Relaxed structures: Si0.75Ge0.25/Si0.875Ge0.09375Sn0.03125 on Si0.75Ge0.25(001)

Each layer is strained to the substrate's lattice, and an alloy is one quasirandom cell.

Bulk Si0.875Ge0.09375Sn0.03125, strained in its (001) plane (3 Ge, 28 Si and 1 Sn atoms), relaxed in r2SCAN+rVV10:
32
Lattice="7.7584 0 0 0 7.7584 0 0 0 10.9661" pbc="T T T"
Si 0.023 0.022 0.663
Si 0.022 3.858 0.662
Si 3.858 3.88 0.682
Ge 3.857 7.756 0.683
Si 5.847 0.11 1.983
Si 5.822 3.77 1.962
Si 1.912 0.003 2.089
Si 1.936 3.877 2.069
Si 1.936 1.943 3.432
Si 5.822 1.944 3.425
Si 1.932 5.816 3.444
Sn 5.825 5.815 3.439
Si 0.006 1.944 4.794
Si 3.873 1.939 4.79
Si 0.114 5.816 4.902
Si 3.766 5.819 4.897
Si 0.022 0.019 6.187
Si 3.857 0.022 6.192
Si 0.022 3.86 6.186
Si 3.857 3.857 6.191
Si 5.822 0.019 7.516
Si 5.826 3.859 7.51
Si 1.936 0.015 7.562
Si 1.932 3.862 7.557
Si 1.911 1.942 8.885
Si 5.847 1.943 8.881
Si 1.935 5.814 8.909
Ge 5.822 5.815 8.905
Ge 3.86 1.966 10.229
Si 0.02 1.94 10.253
Si 0.023 5.818 10.299
Si 3.856 5.795 10.28

A superlattice of the two layers (15 Ge, 79 Si and 2 Sn atoms), relaxed in r2SCAN:
96
Lattice="7.7584 0 0 0 7.7584 0 0 0 32.878" pbc="T T T"
Si 0.027 0.032 0.709
Si 3.851 0.022 0.68
Si 0.055 3.85 0.691
Si 3.824 3.859 0.662
Si 5.805 0.02 2.012
Ge 5.81 3.86 2.003
Si 1.952 0.03 2.075
Si 1.949 3.849 2.081
Si 1.973 1.936 3.438
Si 5.785 1.92 3.393
Si 1.947 5.822 3.403
Ge 5.812 5.841 3.424
Ge 7.746 1.931 4.758
Si 3.89 1.955 4.789
Si 0.031 5.828 4.773
Si 3.849 5.803 4.797
Ge 3.882 0.003 6.18
Ge 0.021 3.901 6.169
Si 3.86 3.876 6.15
Ge 7.757 7.737 6.2
Si 1.969 3.855 7.545
Si 1.945 0.024 7.567
Ge 5.788 3.886 7.57
Si 5.814 7.753 7.592
Si 1.946 1.939 8.918
Si 5.815 1.919 8.946
Ge 1.949 5.819 8.924
Si 5.812 5.841 8.952
Si 0.011 1.936 10.275
Si 3.87 1.932 10.288
Si 3.9 5.827 10.31
Si 7.739 5.824 10.298
Si 0.002 0.004 11.647
Si 0.02 3.876 11.616
Si 3.861 3.88 11.624
Si 3.879 0 11.655
Si 5.819 0.024 13
Si 1.937 3.895 12.981
Ge 5.823 3.852 12.992
Si 1.941 7.743 12.999
Si 1.96 1.945 14.293
Si 5.803 1.918 14.383
Si 1.934 5.813 14.375
Ge 5.825 5.841 14.403
Ge 0.044 1.936 15.71
Si 3.841 1.96 15.682
Si 0.032 5.821 15.78
Si 3.849 5.797 15.75
Si 0.036 0.002 17.12
Ge 3.841 0.026 17.091
Si 0.027 3.876 17.111
Si 3.849 3.851 17.082
Si 5.837 0.115 18.399
Si 5.812 3.762 18.378
Si 1.921 0.003 18.532
Si 1.944 3.875 18.499
Si 5.821 1.943 19.847
Si 1.937 1.945 19.865
Si 1.945 5.812 19.875
Sn 5.812 5.813 19.852
Si 0.004 1.944 21.217
Si 3.875 1.94 21.215
Si 0.11 5.814 21.313
Si 3.768 5.818 21.331
Si 0.021 0.016 22.603
Si 3.858 0.024 22.616
Si 0.021 3.862 22.604
Si 3.858 3.854 22.616
Si 5.823 0.02 23.935
Si 5.827 3.859 23.93
Si 1.934 0.015 23.981
Si 1.931 3.862 23.976
Si 1.91 1.942 25.303
Si 5.847 1.943 25.298
Si 1.935 5.814 25.328
Ge 5.822 5.814 25.323
Ge 3.861 1.967 26.647
Si 0.018 1.941 26.668
Si 0.022 5.818 26.716
Si 3.856 5.794 26.699
Si 0.02 0.023 28.04
Si 0.021 3.858 28.042
Si 3.857 3.882 28.068
Ge 3.86 7.755 28.067
Si 5.825 3.771 29.346
Si 5.851 0.109 29.37
Si 1.931 3.878 29.45
Si 1.907 0.003 29.461
Si 1.933 1.938 30.803
Si 5.825 1.946 30.807
Si 1.922 5.822 30.818
Sn 5.834 5.813 30.832
Si 0.012 1.941 32.174
Si 3.867 1.937 32.157
Si 0.125 5.82 32.303
Si 3.753 5.824 32.261
